Relaxed structures: F-43m InSb(110) on P4/nmm LaOF(100)

3 cells of InSb(110) on 4 of LaOF(100), with [1-1-2] along [010]; the film is strained by +2.5% and +1.5% in the plane and −1.4% along its normal. The learned potential PET-MAD placed the film on the substrate, for up to three pairs of terminations. DFT then relaxed up to 6 Å on each side of the interface, with the rest of the substrate held and the rest of the film rigid, and the same atoms of each slab alone.

The interface (36 F, 30 In, 36 La, 36 O and 30 Sb atoms), relaxed in r2SCAN+rVV10:
168
Lattice="8.1174 0 0 0 11.5943 0 0 0 53.76" pbc="T T F"
O 0.004 0.122 6.913
O 4.062 0.122 6.913
O 0.004 5.92 6.913
O 4.062 5.92 6.913
La 2.029 1.296 7.002
La 6.087 1.296 7.002
F 0.006 2.889 6.985
F 4.065 2.889 6.985
La 2.029 7.093 7.002
La 6.087 7.093 7.002
F 0.006 8.686 6.985
F 4.065 8.686 6.985
La -0.001 4.572 8.841
La 4.058 4.572 8.841
La -0.001 10.369 8.841
La 4.058 10.369 8.841
O 2.028 0.053 8.91
O 6.087 0.053 8.91
F 2.03 2.913 8.932
F 6.088 2.913 8.932
O 2.028 5.85 8.91
O 6.087 5.85 8.91
F 2.03 8.71 8.932
F 6.088 8.71 8.932
La 2.028 1.248 10.998
La 6.087 1.248 10.998
F 0 2.899 10.964
F 4.059 2.899 10.964
O 0 5.788 10.959
O 4.058 5.788 10.959
La 2.028 7.045 10.998
La 6.087 7.045 10.998
F 0 8.696 10.964
F 4.059 8.696 10.964
O 0 11.585 10.959
O 4.058 11.585 10.959
O 2.029 0 13
O 6.088 0 13
F 2.029 2.899 13
F 6.088 2.899 13
La 0 4.543 13
La 4.059 4.543 13
O 2.029 5.797 13
O 6.088 5.797 13
F 2.029 8.696 13
F 6.088 8.696 13
La 0 10.34 13
La 4.059 10.34 13
O 0 0 15.03
O 4.059 0 15.03
La 2.029 1.254 15.03
La 6.088 1.254 15.03
F 0 2.899 15.03
F 4.059 2.899 15.03
O 0 5.797 15.03
O 4.059 5.797 15.03
La 2.029 7.052 15.03
La 6.088 7.052 15.03
F 0 8.696 15.03
F 4.059 8.696 15.03
O 2.029 0 17.059
O 6.088 0 17.059
F 2.029 2.899 17.059
F 6.088 2.899 17.059
La 0 4.543 17.059
La 4.059 4.543 17.059
O 2.029 5.797 17.059
O 6.088 5.797 17.059
F 2.029 8.696 17.059
F 6.088 8.696 17.059
La 0 10.34 17.059
La 4.059 10.34 17.059
F 4.053 8.702 19.05
La 2.027 1.264 19.086
La 6.091 1.272 19.107
F 4.06 2.881 19.058
F 8.111 2.883 19.096
O 4.061 5.793 19.085
O 8.111 5.811 19.072
La 2.043 7.047 19.066
La 6.07 7.049 19.061
F 0.002 8.719 19.109
O 8.112 11.585 19.071
O 4.065 0.007 19.158
F 6.035 8.712 21.05
F 2.082 2.906 21.071
F 6.006 2.895 21.131
O 2.027 5.829 21.102
O 6.083 5.831 21.119
F 2.078 8.713 21.081
La 8.108 10.275 21.067
O 1.889 0.021 21.21
La 0 4.582 21.176
La 4.049 4.576 21.208
La 4.069 10.358 21.225
O 6.246 0.05 21.256
F 8.113 2.753 22.811
O 4.065 0.224 22.943
F 8.073 8.711 22.863
La 2.027 7.104 23.039
La 6.094 7.066 23.031
La 2.059 1.366 23.054
F 4.009 2.929 23.125
O 0.013 5.942 23.062
O 4.037 5.962 23.09
F 4.087 8.712 23.075
La 6.025 1.353 23.156
O 8.106 0.309 24.004
Sb 5.9 4.615 25.919
Sb 0.469 8.463 25.986
In 0.484 11.343 25.966
Sb 3.233 0.812 26.147
In 3.431 3.543 26.75
In 6.155 7.3 26.817
Sb 7.198 0.833 28.295
In 7.077 3.704 28.371
In 1.661 7.654 28.4
Sb 1.617 4.797 28.47
Sb 4.348 8.651 28.456
In 4.506 11.527 28.473
Sb 3.044 0.881 30.697
In 3.069 3.754 30.697
Sb 5.75 4.746 30.697
In 5.775 7.619 30.697
Sb 0.339 8.611 30.697
In 0.363 11.483 30.697
Sb 7.103 0.881 32.974
In 7.128 3.754 32.974
Sb 1.691 4.746 32.974
In 1.716 7.619 32.974
Sb 4.397 8.611 32.974
In 4.422 11.483 32.974
Sb 3.044 0.881 35.25
In 3.069 3.754 35.251
Sb 5.75 4.746 35.25
In 5.775 7.619 35.251
Sb 0.339 8.611 35.25
In 0.363 11.483 35.251
Sb 7.103 0.881 37.527
In 7.128 3.754 37.527
Sb 1.691 4.746 37.527
In 1.716 7.619 37.527
Sb 4.397 8.611 37.527
In 4.422 11.483 37.527
Sb 3.044 0.881 39.803
In 3.069 3.754 39.804
Sb 5.75 4.746 39.803
In 5.775 7.619 39.804
Sb 0.339 8.611 39.803
In 0.363 11.483 39.804
Sb 7.103 0.881 42.08
In 7.128 3.754 42.08
Sb 1.691 4.746 42.08
In 1.716 7.619 42.08
Sb 4.397 8.611 42.08
In 4.422 11.483 42.08
Sb 3.004 0.906 44.334
Sb 5.71 4.771 44.334
Sb 0.298 8.636 44.334
In 3.033 3.775 44.406
In 5.738 7.64 44.406
In 0.327 11.505 44.406
In 7.503 3.466 46.051
In 2.092 7.331 46.051
In 4.798 11.196 46.051
Sb 7.249 0.765 46.855
Sb 1.837 4.63 46.855
Sb 4.543 8.494 46.855

The strained slab of F-43m InSb(110) alone (30 In and 30 Sb atoms), relaxed in r2SCAN+rVV10:
60
Lattice="8.1174 0 0 0 11.5943 0 0 0 34.56" pbc="T T F"
Sb 3.189 0.751 6.804
Sb 5.894 4.614 6.804
Sb 0.481 8.481 6.806
In 3.44 3.457 7.614
In 6.146 7.32 7.617
In 0.735 11.187 7.614
Sb 7.051 0.892 9.339
In 7.071 3.764 9.252
Sb 1.639 4.757 9.339
In 1.66 7.629 9.253
Sb 4.345 8.622 9.34
In 4.365 11.494 9.252
Sb 3.038 0.867 11.589
In 3.063 3.74 11.589
Sb 5.744 4.732 11.589
In 5.769 7.605 11.589
Sb 0.332 8.597 11.589
In 0.357 11.469 11.589
Sb 7.097 0.867 13.866
In 7.121 3.74 13.866
Sb 1.685 4.732 13.866
In 1.71 7.605 13.866
Sb 4.391 8.597 13.866
In 4.416 11.469 13.866
Sb 3.038 0.867 16.142
In 3.063 3.74 16.143
Sb 5.744 4.732 16.142
In 5.769 7.605 16.143
Sb 0.332 8.597 16.142
In 0.357 11.469 16.143
Sb 7.097 0.867 18.419
In 7.121 3.74 18.419
Sb 1.685 4.732 18.419
In 1.71 7.605 18.419
Sb 4.391 8.597 18.419
In 4.416 11.469 18.419
Sb 3.038 0.867 20.695
In 3.063 3.74 20.696
Sb 5.744 4.732 20.695
In 5.769 7.605 20.696
Sb 0.332 8.597 20.695
In 0.357 11.469 20.696
Sb 7.097 0.867 22.972
In 7.121 3.74 22.972
Sb 1.685 4.732 22.972
In 1.71 7.605 22.972
Sb 4.391 8.597 22.972
In 4.416 11.469 22.972
Sb 2.998 0.892 25.226
Sb 5.704 4.757 25.226
Sb 0.292 8.622 25.226
In 3.026 3.761 25.298
In 5.732 7.626 25.298
In 0.32 11.491 25.298
In 7.497 3.452 26.943
In 2.086 7.317 26.943
In 4.791 11.182 26.943
Sb 7.242 0.751 27.747
Sb 1.831 4.616 27.747
Sb 4.537 8.48 27.747
